Crystal record: KNaMgSiS4 (I222)

This crystal was modelled from Na2CdSiSe4 (I-42m; itself a constructed crystal) by replacing Cd by Mg, then replacing Se by S, then replacing 50% of the Na by K in an ordered pattern.

Method
Our DFT code relaxed the cell in r2SCAN, with our DFT code's soft PAW datasets, plane waves to 500 eV, Gaussian smearing of 0.02 eV. That geometry also served for the hybrid HSE06 (Quantum ESPRESSO).

Computing times, on virtual CPUs of a shared AMD EPYC server
Method | k-points | One run
r2SCAN (our DFT code) | 5×5×5 | 45 s on 1 CPU
TASK (VASP) | 5×5×5 | not given
r2SCAN+D3(BJ)-ATM (our DFT code) | 5×5×5 | 23 s on 1 CPU
HSE06 (Quantum ESPRESSO) | 3×3×3 | not given
DD-r2SCANH (VASP) | 3×3×3 | not given
HSE06+BSE (VASP) | 6×6×6 | not given
One run is the wall time to compute the 8-atom cell from scratch, at fixed geometry with those k-points, plus any analysis of its bands, orbitals and charges, which differs between methods. One run of DD-r2SCANH (VASP) leaves out the run for its permittivity. The time of a method with +BSE in its name includes its semilocal bands and screening, but not the run whose gap it borrows.

A machine-learned potential finds that this structure, once disturbed, distorts and gains at least 21 meV per atom. The HSE06 k-mesh misses a band edge, which was reached by a step of 0.25 eV along the r2SCAN bands. The formation energy's elemental references include the S8 molecule.

Structure
data_KNaMgSiS4
_symmetry_space_group_name_H-M 'I222'
_symmetry_Int_Tables_number 23
_cell_length_a 6.295
_cell_length_b 7.277
_cell_length_c 7.683
_cell_angle_alpha 90
_cell_angle_beta 90
_cell_angle_gamma 90
loop_
_atom_site_label
_atom_site_fract_x
_atom_site_fract_y
_atom_site_fract_z
K1 0 0.5 0
Na1 0 0 0.5
Si1 0.5 0 0
S1 0.2102 0.3322 0.3484
Mg1 0 0 0

Properties
Method | Band gap (eV) | Formation energy (eV/atom) | Volume per atom (Å³) | Harmonic-mean electron mass (m_e)
r2SCAN | 4.01 | −1.330 | 21.99 | 0.313
HSE06 | 4.38 | n/a | n/a | n/a

In r2SCAN the gap is indirect; the valence edge is mainly S p; the conduction edge is mainly Na s and S s. TASK in the program VASP disagrees on the harmonic-mean electron mass, giving 0.675 m_e. The hybrid DD-r2SCANH in the program VASP disagrees on the band gap, giving 5.56 eV. Excitons were added by the Bethe-Salpeter equation (HSE06+BSE, in VASP), on PBEsol bands moved rigidly to the gap of HSE06. The equation's k-mesh and limited bands can put its refractive index 5% off, or 10% near the absorption edge. HSE06's gap is often 1 to 3 eV too narrow in a wide-gap crystal, and about 1 eV in a thin film, which puts the excitons too low by as much, and an index up to 15% too high. In HSE06+BSE, the mean refractive index at 589 nm is 2.29.

Stability
At 0 K, r2SCAN finds a vibration that is very soft or unstable, though PBEsol in the program VASP finds no imaginary vibration at the zone centre.